Relaxed structures: amorphous SiO2/HfO2 with an oxide layer of 75% B and 25% Ac

Each slab has the added oxide between SiO2 below and HfO2 above. Learned potentials melted, quenched and relaxed it. DFT then relaxed only its middle, for up to 12 steps.

A slab (Ac2B6Hf24O108Si24), relaxed in r2SCAN:
164
Lattice="10.5 0 0 0 10.5 0 0 0 29" pbc="T T F"
O 7.506 3.908 5.12
O 5.923 6.235 5.31
O 10.264 2.8 5.398
Si 8.931 3.667 5.907
Si 6.281 4.722 5.882
O 3.517 6.931 5.939
O 1.143 0.468 6.028
O 2.437 2.69 6.034
O 4.933 3.802 5.954
O 5.306 8.948 5.952
O 4.754 1.205 6.246
O 9.44 5.187 6.216
Si 5.055 7.336 6.176
Si 0.943 2.064 6.313
O 1.452 8.335 6.434
Si 3.985 2.627 6.583
O 1.377 5.684 6.759
Si 2.263 7.018 6.942
Si 4.836 10.209 6.911
Si 1.723 9.815 7.013
O 8.547 2.899 7.289
O 3.308 9.922 7.338
O 6.855 5.044 7.371
Si 10.419 5.594 7.438
O 5.298 7.05 7.763
O 0.447 2.175 7.883
O 3.798 2.827 8.187
O 10.167 6.987 8.214
O 5.816 10.239 8.216
Si 6.586 6.3 8.355
O 7.691 7.498 8.42
O 1.031 9.946 8.435
Si 9.658 3 8.468
O 2.628 7.058 8.523
O 10.247 4.505 8.62
Si 9.066 7.519 9.273
O 5.997 2.103 9.476
Si 4.38 2.423 9.618
Si 5.674 0.479 9.657
O 8.973 2.559 9.845
O 6.504 5.56 9.789
O 9.595 8.936 9.791
Si 0.617 9.501 9.929
O 4.085 0.835 10.013
Si 2.723 7.228 10.108
O 1.655 8.382 10.513
O 8.814 6.596 10.578
O 3.872 3.508 10.664
O 2.322 5.763 10.69
O 4.223 7.513 10.714
O 6.47 10.244 10.864
O 0.495 0.185 11.028
Si 7.502 5.779 11.064
Si 8.531 2.845 11.387
Si 3.15 4.659 11.524
O 8.095 4.384 11.64
O 7.258 1.984 11.898
O 6.563 6.681 12.03
Si 4.94 6.953 12.092
Si 7.156 0.398 12.206
O 9.797 2.229 12.218
Si 10.143 0.635 12.334
O 4.313 5.424 12.366
O 8.688 10.368 12.413
O 2.072 3.941 12.475
O 4.56 7.743 13.403
O 6.245 0.158 13.534
O 0.559 0.276 13.651
B 1.824 3.99 13.813
O 0.816 3.128 14.234
O 5.912 2.443 14.679
O 2.622 4.55 14.738
Si 6.022 0.846 15.003
O 9.416 4.794 15.01
B 0.285 10.412 14.965
O 9.145 2.068 15.14
O 6.457 4.745 15.072
Ac 4.394 6.286 15.204
Si 10.104 3.367 15.323
O 9.451 10.211 15.303
B 8.686 0.822 15.434
B 5.807 3.6 15.41
O 7.044 7.199 15.485
Ac 2.76 2.037 15.839
O 4.737 0.431 15.896
O 7.397 0.592 15.855
O 1.221 10.346 15.932
Hf 8.062 5.544 16.226
O 4.807 3.676 16.364
O 5.197 8.37 16.427
B 6.484 7.921 16.472
O 0.438 3.296 16.72
O 8.013 3.727 16.951
O 7.179 8.058 17.658
O 2.71 8.53 17.744
O 6.114 5.738 17.794
O 9.877 5.775 17.772
Hf 4.42 9.71 17.811
O 2.813 0.603 17.904
O 2.863 5.747 17.938
O 9.851 8.526 17.924
O 9.792 0.545 18.041
O 2.836 3.262 17.968
Hf 1.027 9.675 18.134
O 6.288 0.071 18.211
B 7.79 3.436 18.226
Hf 1.096 4.561 18.215
Hf 4.638 4.358 18.38
Hf 8.203 9.707 18.404
O 6.484 3.182 18.6
O 8.77 3.263 19.129
O 4.722 8.218 19.26
Hf 6.449 6.965 19.441
Hf 9.8 7.033 19.433
Hf 2.888 7.187 19.396
Hf 2.755 1.848 19.531
Hf 6.083 1.499 19.63
Hf 9.904 1.764 19.607
O 0.993 3.016 19.581
O 1.119 8.221 19.642
O 4.482 2.893 19.818
O 1.109 0.424 19.926
O 4.401 0.381 19.945
O 1.019 5.713 19.917
O 8.113 8.389 19.873
O 8.043 0.65 19.994
O 4.604 5.722 19.96
O 8.068 5.835 19.968
O 2.799 1.614 21.644
O 6.3 1.618 21.644
O 9.8 1.613 21.645
O 2.798 6.861 21.628
O 6.296 6.865 21.628
O 9.802 6.862 21.631
O 2.799 4.332 21.829
O 6.301 4.337 21.831
O 9.803 4.332 21.827
O 2.799 9.587 21.836
O 6.301 9.59 21.839
O 9.799 9.586 21.835
Hf 1.049 0.201 22.127
Hf 4.549 0.2 22.126
Hf 8.051 0.202 22.129
Hf 1.052 5.449 22.11
Hf 4.549 5.448 22.11
Hf 8.053 5.448 22.108
Hf 2.8 2.864 23.227
Hf 6.301 2.866 23.226
Hf 9.802 2.866 23.226
Hf 2.798 8.107 23.217
Hf 6.299 8.108 23.217
Hf 9.799 8.11 23.219
O 1.053 1.567 23.603
O 4.551 1.566 23.602
O 8.051 1.569 23.603
O 1.05 4.011 23.645
O 4.549 4.009 23.643
O 8.053 4.011 23.641
O 1.053 6.812 23.587
O 4.548 6.811 23.585
O 8.048 6.814 23.581
O 1.047 9.254 23.649
O 4.548 9.252 23.647
O 8.05 9.254 23.65

A slab (Ac2B6Hf24O108Si24), relaxed in r2SCAN:
164
Lattice="10.5 0 0 0 10.5 0 0 0 29" pbc="T T F"
O 0.204 5.249 5.238
O 2.096 7.242 5.371
O 9.776 2.42 5.493
O 7.091 1.838 5.638
O 10 7.893 5.593
O 7.37 8.236 5.576
O 4.869 7.239 5.707
O 8.949 10.359 5.702
Si 0.604 6.722 5.858
Si 8.625 1.405 6.124
Si 10.411 3.842 6.075
O 4.255 3.054 6.243
Si 3.409 7.758 6.216
Si 8.78 8.806 6.175
O 3.461 9.398 6.24
Si 6.324 7.329 6.429
Si 5.748 2.313 6.526
O 7.015 5.874 6.618
O 1.421 3.504 6.658
O 5.224 0.851 7.047
O 9.135 4.276 6.987
O 2.651 1.291 7.234
Si 2.862 2.906 7.164
Si 3.783 0.12 7.271
O 6.499 3.457 7.398
Si 7.624 4.631 7.442
O 0.657 6.54 7.476
O 3.221 7.095 7.694
O 8.755 1.414 7.768
O 8.639 8.682 7.823
O 6.136 8.044 7.892
Si 1.826 6.92 8.517
O 3.176 3.6 8.623
O 3.758 9.966 8.732
Si 7.291 8.768 8.782
O 7.843 4.937 9.006
O 7.026 10.352 9.03
Si 8.092 1.091 9.18
O 1.659 8.352 9.296
O 7.233 2.363 9.649
O 1.869 5.653 9.566
Si 2.269 4.097 9.881
Si 2.825 9.332 9.908
O 9.443 1.087 10.114
O 1.068 2.999 10.066
Si 7.753 3.818 10.19
O 7.602 8.104 10.189
Si 10.225 2.386 10.769
O 9.247 3.67 10.77
O 3.775 8.381 10.82
O 2.213 10.492 10.915
O 3.14 4.065 11.251
O 6.715 3.989 11.416
Si 7.251 8.21 11.764
O 5.953 9.235 11.987
B 6.41 2.856 12.149
O 6.737 6.697 12.108
O 0.019 1.851 12.258
Si 4.43 8.729 12.262
O 5.091 2.554 12.389
Si 2.099 0.051 12.568
O 7.445 2.07 12.593
Si 4.035 3.799 12.557
O 8.433 8.562 12.739
B 10.163 0.703 12.93
O 4.961 5.005 12.978
O 3.371 9.669 13.047
O 0.55 10.144 12.955
Si 5.709 6.346 13.287
O 4.536 7.479 13.264
O 2.26 1.37 13.479
O 9.018 0.642 13.673
B 7.837 1.357 13.69
O 3.142 3.612 13.903
Si 2.938 2.188 14.697
O 7.089 1.275 14.821
O 6.379 6.437 14.755
Ac 8.483 8.192 15.03
O 9.862 4.157 15.142
O 4.228 1.353 15.152
O 0.423 7.767 15.425
O 6.046 9.063 15.381
O 3.411 6.438 15.452
Ac 1.416 5.375 15.743
Hf 5.726 0.398 15.872
B 0.788 8.964 15.94
O 2.219 2.692 16.049
Hf 4.945 7.318 16.015
B 9.042 4.558 16.072
O 10.178 9.889 16.086
O 8.654 5.906 16.249
O 1.984 9.359 16.389
B 10.023 0.484 16.923
O 8.778 0.923 17.202
O 8.52 3.824 17.19
O 5.496 6.241 17.627
O 4.511 8.613 17.554
O 0.606 0.971 17.671
O 6.074 0.901 17.795
O 0.73 4.008 17.853
Hf 7.458 5.597 17.905
O 3.298 0.748 18.121
Hf 2.281 2.58 18.119
O 2.084 7.206 18.091
O 7.519 7.669 18.071
O 6.283 3.883 18.159
O 3.143 4.607 18.241
Hf 7.613 2.257 18.251
Hf 2.652 9.289 18.278
Si 2.534 5.976 18.986
O 9.059 5.814 19.278
Hf 5.384 7.793 19.294
O 9.403 9.504 19.282
Hf 4.881 0.843 19.515
O 9.159 2.405 19.542
O 3.942 2.651 19.537
Hf 10.269 4.173 19.514
Hf 4.924 4.426 19.503
Hf 10.432 0.638 19.582
Hf 8.541 7.888 19.741
O 3.908 6.289 19.828
O 4.178 9.412 19.801
O 1.23 2.4 19.926
O 1.437 9.748 19.875
O 6.513 2.139 20.011
O 1.333 5.577 19.999
O 6.51 5.96 19.973
O 6.828 9.06 20.057
O 0.048 0.643 21.631
O 5.297 0.642 21.632
O 0.048 4.142 21.629
O 5.297 4.143 21.634
O 0.047 7.648 21.63
O 5.298 7.641 21.63
O 2.576 0.647 21.826
O 7.826 0.64 21.831
O 2.576 4.146 21.828
O 7.824 4.139 21.828
O 2.575 7.648 21.823
O 7.825 7.644 21.829
Hf 1.462 2.396 22.114
Hf 6.71 2.389 22.117
Hf 1.462 5.897 22.111
Hf 6.711 5.891 22.116
Hf 1.459 9.397 22.112
Hf 6.711 9.392 22.117
Hf 4.045 0.643 23.217
Hf 9.299 0.641 23.219
Hf 4.047 4.144 23.219
Hf 9.298 4.141 23.215
Hf 4.045 7.645 23.214
Hf 9.298 7.644 23.217
O 0.093 2.395 23.587
O 2.9 2.396 23.643
O 5.342 2.392 23.591
O 8.151 2.392 23.644
O 0.094 5.896 23.584
O 2.901 5.897 23.638
O 5.344 5.896 23.59
O 8.153 5.891 23.639
O 0.089 9.397 23.587
O 2.895 9.396 23.642
O 5.336 9.392 23.585
O 8.146 9.393 23.65

A slab (Ac2B6Hf24O108Si24), relaxed in r2SCAN:
164
Lattice="10.5 0 0 0 10.5 0 0 0 29" pbc="T T F"
O 7.592 0.254 5.291
O 5.003 0.852 5.281
O 8.409 8.034 5.296
O 10.147 10.115 5.516
O 2.281 0.068 5.567
O 4.732 4.597 5.731
O 7.334 5.437 5.668
O 6.743 2.852 5.836
Si 8.635 9.6 5.818
Si 6.46 1.243 5.951
O 3.147 2.494 6.034
O 2.041 4.934 6.004
Si 3.574 0.929 6.079
O 9.927 5.965 6.101
Si 8.407 6.592 6.126
Si 6.264 4.363 6.286
Si 3.355 4.049 6.419
Si 0.918 10.482 6.465
Si 0.693 5.272 6.872
O 0.814 1.424 7.188
O 8.428 9.501 7.427
O 6.341 0.931 7.543
O 0.218 3.897 7.537
O 3.861 0.274 7.555
O 7.872 6.981 7.618
O 5.873 8.886 7.734
O 0.94 9.397 7.669
O 6.105 4.55 7.918
O 3.555 4.084 8.045
O 1.153 6.205 8.1
Si 7.405 8.448 8.123
Si 5.293 10.36 8.196
Si 0.314 2.493 8.278
O 9.287 2.164 8.671
Si 4.897 4.13 8.958
Si 0.456 9.465 9.226
O 5.187 2.687 9.636
Si 0.958 6.626 9.633
O 0.064 7.966 9.645
O 1.154 2.528 9.697
O 7.435 8.325 9.736
O 9.642 10.323 9.651
O 5.185 10.346 9.778
Si 8.982 1.266 9.972
O 1.746 10.04 10.018
O 4.79 5.212 10.136
O 7.425 1.429 10.265
O 0.135 5.462 10.4
O 2.293 6.959 10.547
Si 6.224 2.342 10.848
O 9.713 1.826 11.3
Si 0.752 2.322 11.29
Si 7.152 7.964 11.279
Si 5.205 10.315 11.389
O 6.592 3.803 11.48
Si 5.626 5.139 11.525
O 6.427 6.538 11.618
Si 2.147 10.185 11.585
O 5.554 1.32 11.916
O 6.24 9.174 11.884
O 3.718 10.01 11.876
O 1.687 1.194 11.993
Si 0.144 5.187 12.001
O 8.565 7.843 12.049
Si 2.172 7.354 12.148
O 0.739 3.69 12.171
O 1.559 8.843 12.294
O 9.196 5.573 12.628
O 1.109 6.274 12.739
O 4.608 4.922 12.758
B 9 6.927 12.981
O 3.512 7.19 13.057
Si 3.967 5.88 13.925
O 0.178 10.137 14.162
O 9.18 7.297 14.255
O 2.701 5.253 14.76
O 2.289 0.425 15.042
B 0.939 0.214 15.14
O 5.073 5.811 15.126
B 3.252 1.366 15.308
O 7.449 8.889 15.299
O 2.931 2.668 15.414
Hf 9.411 9.168 15.375
O 4.591 0.946 15.45
O 5.719 3.12 15.585
B 5.738 1.768 15.671
Ac 7.357 6.277 15.933
O 2.407 7.939 15.896
O 4.633 8.677 16.042
O 6.82 1.084 16.121
Hf 4.052 4.06 16.226
Hf 1.45 6.225 16.169
O 0.189 0.331 16.322
O 10.341 7.761 16.376
O 0.017 4.872 16.495
B 3.347 8.706 16.479
Hf 6.192 9.668 16.628
O 2.912 5.415 17.335
O 3.048 9.466 17.604
O 8.819 9.64 17.634
O 6.895 7.973 17.823
O 4.098 2.925 17.914
O 6.664 4.851 17.935
O 9.238 2.611 17.995
O 8.842 6.205 18.034
Hf 10.019 0.76 18.243
Hf 9.967 4.438 18.346
Hf 9.973 7.926 18.343
O 6.107 0.091 18.497
O 1.06 6.747 18.46
O 1.386 1.271 18.775
Ac 6.783 2.603 18.901
O 4.834 6.402 18.933
O 1.274 4.192 19.185
O 0.464 9.485 19.156
Hf 2.733 5.918 19.28
Hf 7.2 6.224 19.335
Hf 2.732 2.687 19.355
Hf 2.396 9.933 19.359
Hf 7.371 9.483 19.485
B 4.813 7.564 19.585
O 8.597 0.679 19.825
O 8.492 4.559 19.914
O 3.488 8.016 19.89
O 3.603 0.933 19.99
O 8.654 7.869 19.951
O 3.69 4.355 20.055
O 5.94 8.049 20.142
O 2.206 2.667 21.596
O 7.455 2.671 21.608
O 2.203 6.171 21.601
O 7.45 6.173 21.613
O 2.201 9.663 21.596
O 7.449 9.666 21.609
O 4.735 2.667 21.798
O 9.982 2.669 21.802
O 4.733 6.167 21.794
O 9.979 6.168 21.801
O 4.73 9.664 21.803
O 9.978 9.664 21.805
Hf 3.621 0.915 22.08
Hf 8.87 0.916 22.091
Hf 3.619 4.416 22.079
Hf 8.867 4.417 22.094
Hf 3.616 7.915 22.082
Hf 8.863 7.917 22.096
Hf 0.959 2.665 23.185
Hf 6.204 2.665 23.191
Hf 0.954 6.165 23.187
Hf 6.199 6.166 23.195
Hf 0.958 9.663 23.186
Hf 6.203 9.664 23.195
O 2.252 0.913 23.55
O 5.057 0.917 23.614
O 7.499 0.918 23.562
O 10.312 0.916 23.614
O 2.253 4.412 23.554
O 5.056 4.419 23.611
O 7.499 4.413 23.569
O 10.312 4.419 23.616
O 2.252 7.918 23.561
O 5.056 7.913 23.614
O 7.499 7.92 23.574
O 10.31 7.913 23.618

A slab (Ac2B6Hf24O108Si24), relaxed in r2SCAN:
164
Lattice="10.5 0 0 0 10.5 0 0 0 29" pbc="T T F"
O 1.678 7.81 5.148
O 2.26 10.498 5.381
O 1.025 2.388 5.591
O 1.518 5.007 5.646
O 9.948 6.637 5.613
O 4.038 8.484 5.8
O 7.526 5.428 5.919
Si 1.042 6.544 5.93
Si 2.509 8.99 5.906
O 3.497 2.172 6.246
Si 2.102 1.363 6.256
O 5.747 3.474 6.321
O 9.637 4.157 6.339
O 5.216 6.1 6.281
O 5.687 0.768 6.406
Si 0.705 3.779 6.366
Si 9.001 5.64 6.468
Si 6.244 4.941 6.767
Si 4.938 7.596 6.809
Si 4.978 2.168 6.861
O 6.199 8.6 7.081
O 1.365 6.654 7.529
O 2.074 9.091 7.459
Si 6.011 10.142 7.547
O 1.629 1.094 7.805
O 0.963 3.523 7.968
O 8.922 6.267 7.96
O 7.383 0.137 8.215
O 4.189 7.248 8.177
O 9.574 1.588 8.264
O 6.573 4.87 8.374
O 4.911 2.234 8.504
Si 1.471 7.997 8.454
Si 0.591 2.062 8.608
O 4.709 10.22 8.573
O 10.448 8.305 8.881
O 3.393 4.646 9.024
Si 8.236 1.189 9.083
O 7.343 2.533 9.342
Si 3.551 6.3 9.331
Si 9.436 7.084 9.276
Si 4.012 3.15 9.517
Si 7.527 4.124 9.472
O 9.12 4.299 9.664
O 2.289 7.264 9.681
O 7.924 7.343 9.873
O 3.186 1.844 10.034
Si 4.108 0.359 10.075
O 0.461 2.416 10.207
O 8.611 0.318 10.418
O 10.246 6.467 10.498
O 5.095 3.693 10.598
O 4.547 6.324 10.649
O 6.975 5.226 10.748
O 3.267 9.732 10.782
Si 9.972 3.53 10.886
B 7.422 6.641 10.886
O 5.313 0.874 11.126
Si 5.35 5.091 11.323
O 8.687 2.914 11.662
B 8.874 10.279 11.659
O 0.291 4.49 11.872
O 8.823 8.945 11.947
Si 0.311 6.139 12.011
O 7.171 7.039 12.118
O 1.704 6.719 12.429
O 9.218 0.575 12.705
Si 5.312 1.437 12.67
O 5.212 5.124 12.894
Ac 3.385 8.408 12.878
Si 8.457 1.985 12.984
O 4.603 2.863 12.961
O 9.6 6.663 12.998
Si 8.405 7.748 12.976
O 6.871 1.658 13.112
O 4.4 0.444 13.577
B 4.883 3.997 13.677
O 5.43 8.066 13.948
O 1.988 1.617 14.238
O 9.261 2.667 14.162
O 7.793 7.962 14.448
Si 3.248 0.739 14.792
B 6.363 7.713 14.809
O 2.737 9.691 14.941
O 4.87 4.112 14.986
Hf 0.336 2.089 15.235
O 0.846 3.776 16.007
O 6.266 7.12 16.027
O 3.925 1.461 16.068
O 0.262 7.857 16.077
O 0.751 0.296 16.352
O 9.253 1.461 16.577
O 3.397 7.475 16.619
Hf 1.882 8.725 16.643
Hf 4.885 3.311 16.812
B 10.028 0.379 16.926
O 6.255 1.817 17.088
Ac 8.782 6.975 17.051
B 0.632 4.09 17.312
Hf 4.898 6.62 17.604
O 6.224 4.567 17.657
O 3.667 4.916 17.696
O 10.114 4.934 17.728
O 9.485 10.035 17.834
O 3.24 10.017 17.877
Hf 4.824 0.673 18.197
O 6.557 9.964 18.192
O 1.301 3.425 18.32
Hf 7.92 1.194 18.381
O 4.012 2.5 18.622
O 6.701 6.99 18.567
O 1.282 8.358 18.696
O 9.338 2.363 19.157
O 4.473 7.794 19.262
Hf 3.046 4.108 19.426
O 8.775 7.923 19.433
O 6.636 2.247 19.496
Hf 6.599 4.173 19.62
Hf 10.132 4.042 19.663
Hf 6.805 8.632 19.653
Hf 2.996 9.107 19.659
Hf 10.164 9.328 19.657
O 4.808 4.969 20.13
O 8.382 4.994 20.084
O 4.671 10.402 20.084
O 8.317 10.388 20.107
O 1.389 5.064 20.198
O 1.354 10.377 20.219
O 3.09 3.897 21.788
O 6.592 3.897 21.79
O 10.092 3.898 21.791
O 3.092 9.147 21.777
O 6.589 9.149 21.778
O 10.092 9.152 21.776
O 3.091 1.173 21.972
O 6.591 1.173 21.975
O 10.091 1.178 21.973
O 3.092 6.421 21.983
O 6.593 6.421 21.981
O 10.092 6.424 21.971
Hf 1.34 0.058 22.259
Hf 4.84 0.057 22.258
Hf 8.341 0.06 22.258
Hf 1.341 5.306 22.272
Hf 4.841 5.307 22.273
Hf 8.342 5.306 22.273
Hf 3.091 2.639 23.368
Hf 6.591 2.639 23.37
Hf 10.092 2.64 23.371
Hf 3.092 7.895 23.364
Hf 6.593 7.896 23.364
Hf 10.092 7.894 23.358
O 1.343 3.932 23.744
O 4.84 3.932 23.742
O 8.34 3.932 23.746
O 1.34 9.185 23.73
O 4.839 9.186 23.731
O 8.338 9.185 23.727
O 1.341 1.49 23.79
O 4.84 1.49 23.788
O 8.341 1.49 23.792
O 1.337 6.745 23.794
O 4.842 6.745 23.797
O 8.345 6.746 23.794

A slab (Ac2B6Hf24O108Si24), relaxed in r2SCAN:
164
Lattice="10.5 0 0 0 10.5 0 0 0 29" pbc="T T F"
O 0.426 2.668 5.245
O 5.72 2.302 5.311
O 3.056 2.138 5.368
O 8.345 2.953 5.398
O 6.562 4.777 5.876
Si 6.883 3.196 6.006
Si 9.728 3.36 6.106
Si 4.426 1.811 6.159
Si 1.737 2.535 6.201
O 10.031 4.957 6.231
O 4.343 6.039 6.2
O 3.531 8.483 6.279
O 1.696 6.511 6.379
O 4.562 0.267 6.535
Si 3.181 6.99 6.781
Si 5.746 5.693 6.925
O 1.871 3.975 6.97
Si 0.891 5.282 7.071
O 1.403 1.349 7.277
O 6.633 6.939 7.413
Si 4.098 9.515 7.402
O 4.299 2.592 7.582
O 6.863 2.815 7.6
O 9.836 2.84 7.66
O 9.449 0.381 8.135
Si 0.095 1.511 8.233
O 5.412 4.876 8.286
O 5.341 8.984 8.291
Si 5.512 3.273 8.401
O 3.284 7.019 8.415
O 7.892 8.933 8.463
O 0.522 5.616 8.61
Si 6.588 8.017 8.617
O 2.936 9.624 8.553
Si 2.589 8.213 9.33
O 0.965 8.307 9.317
Si 8.531 10.155 9.27
O 0.653 1.673 9.715
O 8.911 4.523 9.796
O 5.585 2.628 9.851
O 7.442 0.619 10.017
Si 10.364 5.208 9.991
O 6.438 7.561 10.158
O 9.395 9.435 10.49
Si 10.464 8.2 10.57
O 0.84 4.123 10.694
O 10.022 6.662 10.689
Si 6.626 1.813 10.777
O 2.959 7.897 10.899
Si 0.768 2.528 11.088
Si 8.194 4.354 11.238
O 7.666 2.866 11.379
O 7.104 5.47 11.437
Si 6.676 7.022 11.687
O 2.211 2.232 11.803
O 0.725 8.544 11.993
O 5.759 1.392 12.064
O 10.139 1.97 12.06
O 9.381 4.632 12.302
Si 2.179 7.794 12.345
O 5.28 6.659 12.501
O 7.591 7.915 12.643
O 1.838 6.28 12.876
O 5.185 3.971 13.057
Si 5.322 2.35 13.318
Ac 9.825 10.495 13.305
Si 2.458 2.341 13.391
B 9.46 4.467 13.631
Si 5.248 5.491 13.64
O 2.834 8.593 13.553
O 3.893 1.767 13.768
O 2.389 3.866 13.906
O 1.344 1.398 14.136
Si 1.608 5.251 14.134
O 8.31 4.102 14.304
O 0.07 4.783 14.306
O 7.695 0.218 14.441
O 6.314 2.186 14.54
O 4.099 5.994 14.641
O 6.561 5.668 14.652
B 7.78 5.138 15.008
B 7.237 1.345 15.084
Ac 7.33 8.304 15.172
Hf 3.44 7.795 15.282
O 10.001 8.636 15.288
B 0.999 1.285 15.496
O 5.063 8.686 15.534
O 1.852 5.947 15.591
O 10.202 0.986 15.714
O 8.486 5.846 15.927
O 7.664 1.709 16.313
B 0.289 8.211 16.265
O 2.001 1.38 16.407
O 1.683 8.313 16.413
O 10.316 7.384 17.378
Hf 8.867 0.743 17.5
Hf 1.783 6.224 17.575
O 3.737 7.341 17.564
O 7.636 9.624 17.563
O 6.936 7.148 17.723
O 6.925 4.635 17.903
O 3.503 4.845 17.855
O 0.146 4.929 17.916
Hf 8.692 5.857 17.926
O 0.06 9.934 17.908
Hf 1.58 0.736 18.214
Hf 5.289 6.061 18.218
O 3.695 0.053 18.342
O 10.406 1.967 18.27
B 4.753 0.627 19.028
O 7.936 1.746 18.988
O 4.994 1.994 19.114
Hf 7.194 8.645 19.222
O 1.786 7.448 19.259
Hf 3.491 8.594 19.293
Hf 10.454 8.562 19.348
O 2.032 2.26 19.431
Hf 6.974 3.284 19.386
Hf 0.21 3.554 19.377
Hf 3.508 3.573 19.395
O 8.805 7.278 19.436
O 5.244 7.514 19.612
O 8.792 4.431 19.72
O 5.256 4.682 19.849
O 5.45 10.151 19.755
O 1.849 4.731 19.895
O 8.836 9.8 19.899
O 1.778 9.871 19.857
O 0.065 3.503 21.498
O 3.567 3.503 21.495
O 7.074 3.501 21.498
O 0.064 8.754 21.487
O 3.566 8.755 21.488
O 7.07 8.75 21.49
O 0.064 0.781 21.682
O 3.568 0.781 21.684
O 7.068 0.778 21.679
O 0.063 6.028 21.69
O 3.564 6.027 21.691
O 7.067 6.027 21.691
Hf 1.812 4.914 21.981
Hf 5.315 4.915 21.982
Hf 8.815 4.91 21.985
Hf 1.814 10.167 21.968
Hf 5.316 10.164 21.972
Hf 8.816 10.161 21.968
Hf 0.064 2.246 23.078
Hf 3.567 2.25 23.077
Hf 7.068 2.243 23.077
Hf 0.063 7.502 23.074
Hf 3.563 7.503 23.074
Hf 7.066 7.5 23.077
O 1.812 8.794 23.44
O 5.311 8.796 23.446
O 8.815 8.793 23.446
O 1.815 1.1 23.497
O 5.32 1.099 23.5
O 8.814 1.095 23.498
O 1.817 3.541 23.452
O 5.314 3.542 23.452
O 8.816 3.538 23.46
O 1.812 6.353 23.505
O 5.315 6.355 23.504
O 8.813 6.351 23.507

A slab (Ac2B6Hf24O108Si24), relaxed in r2SCAN:
164
Lattice="10.5 0 0 0 10.5 0 0 0 29" pbc="T T F"
O 8.34 2.939 5.173
O 9.342 5.638 5.412
O 2.795 9.296 5.603
O 0.24 7.899 5.736
O 4.373 0.968 5.761
O 0.444 3.66 5.771
Si 9.357 4.074 5.859
O 2.63 5.498 5.877
O 7.881 7.636 6.133
O 5.598 9.187 6.183
O 5.832 3.13 6.301
Si 9.432 7.019 6.28
Si 4.148 9.952 6.308
O 2.979 3.093 6.378
Si 1.805 4.212 6.503
O 5.072 6.774 6.471
Si 1.552 8.604 6.476
Si 4.413 2.364 6.609
Si 7.42 2.819 6.581
Si 6.339 7.835 6.747
Si 3.541 6.37 6.926
O 8.438 3.956 7.257
O 2.469 7.542 7.34
O 0.802 9.751 7.339
O 7.462 1.465 7.514
O 9.897 6.681 7.82
O 3.784 10.035 7.901
O 1.189 4.68 7.959
O 4.423 2.023 8.197
O 3.766 5.393 8.2
O 6.7 7.83 8.325
Si 0.62 0.262 8.579
O 9.77 1.144 8.565
O 1.883 1.278 8.579
Si 3.447 0.871 8.762
Si 0.252 5.694 8.82
Si 8.202 1.289 8.969
O 7.891 2.673 9.727
O 9.661 4.863 9.706
Si 4.247 5.364 9.745
O 5.821 5.769 9.704
Si 6.574 7.207 9.821
O 0.729 9.843 9.91
O 1.04 6.54 9.965
O 7.921 0.12 10.067
O 3.786 0.441 10.253
O 3.876 3.89 10.306
O 8.024 6.827 10.399
Si 8.832 5.532 10.932
O 3.695 6.421 10.867
O 5.888 8.258 10.858
Si 7.447 2.951 11.247
O 5.878 2.805 11.38
Si 0.731 9.716 11.508
Si 0.813 6.643 11.593
Si 8.298 0.223 11.673
O 7.933 4.417 11.688
Si 3.496 0.487 11.824
Si 4.407 3.313 11.758
O 9.855 6.124 12.014
O 0.96 8.203 12.006
O 9.801 10.262 12.026
O 8.146 1.782 12.162
O 1.985 10.495 12.197
O 3.568 2.032 12.252
Si 5.877 8.984 12.32
O 1.838 5.754 12.449
Si 3.431 5.976 12.431
O 7.23 9.854 12.47
O 4.554 9.951 12.496
O 4.268 4.615 12.722
O 3.768 7.102 13.525
O 5.919 7.983 13.585
O 10.396 2.544 14.084
O 5.855 2.72 14.161
B 4.815 7.596 14.323
B 0.387 1.642 14.901
O 3.532 2.878 14.853
B 4.891 3.29 14.902
Ac 8.129 2.646 14.976
O 1.759 1.256 15.056
B 3.094 1.679 15.248
Ac 2.28 9.226 15.294
O 1.727 6.986 15.574
O 4.597 7.879 15.6
O 10.009 0.864 15.685
O 3.896 0.69 15.776
O 5.136 4.303 15.786
O 9.137 4.701 15.848
O 9.319 7.201 15.884
B 8.986 5.973 16.271
B 1.888 6.217 16.612
O 0.809 5.689 17.366
O 3.093 6.058 17.358
O 0.673 9.439 17.362
O 5.932 2.34 17.473
O 8.622 2.457 17.508
O 0.637 2.499 17.591
O 3.278 9.337 17.55
O 5.828 9.512 17.561
O 8.636 9.545 17.614
O 3.412 2.51 17.694
Hf 4.798 4.105 17.742
O 5.735 6.004 17.689
O 8.647 5.966 17.699
Hf 4.651 0.721 17.808
Hf 9.988 0.71 17.768
Hf 4.743 7.777 17.784
Hf 9.81 7.909 17.779
Hf 9.949 4.093 17.932
Hf 2.037 2.449 19.114
Hf 7.29 2.401 19.093
Hf 2.015 9.39 19.099
Hf 7.244 9.522 19.109
O 0.93 0.644 19.245
Hf 2.051 5.892 19.192
Hf 7.179 5.993 19.153
O 0.885 7.635 19.156
O 6.208 4.153 19.268
O 6.157 7.774 19.345
O 6.133 0.728 19.377
O 0.889 4.21 19.427
O 3.439 0.644 19.508
O 8.712 0.76 19.518
O 8.716 4.156 19.544
O 3.467 4.328 19.508
O 3.458 7.645 19.517
O 8.68 7.744 19.52
O 2.309 2.46 21.221
O 7.561 2.459 21.211
O 2.31 5.959 21.222
O 7.561 5.959 21.211
O 2.309 9.461 21.222
O 7.56 9.46 21.212
O 4.835 2.455 21.416
O 10.088 2.456 21.411
O 4.835 5.954 21.414
O 10.088 5.957 21.409
O 4.835 9.455 21.416
O 10.086 9.455 21.413
Hf 3.722 0.706 21.708
Hf 8.974 0.706 21.696
Hf 3.722 4.205 21.707
Hf 8.974 4.206 21.696
Hf 3.723 7.705 21.706
Hf 8.975 7.705 21.695
Hf 1.057 2.455 22.804
Hf 6.311 2.454 22.798
Hf 1.056 5.955 22.803
Hf 6.311 5.954 22.797
Hf 1.057 9.454 22.804
Hf 6.311 9.454 22.798
O 2.351 0.708 23.18
O 5.164 0.704 23.229
O 7.604 0.708 23.168
O 10.41 0.705 23.224
O 2.351 4.205 23.179
O 5.164 4.205 23.229
O 7.604 4.207 23.166
O 10.41 4.206 23.225
O 2.352 7.707 23.178
O 5.163 7.704 23.229
O 7.603 7.707 23.166
O 10.409 7.704 23.226
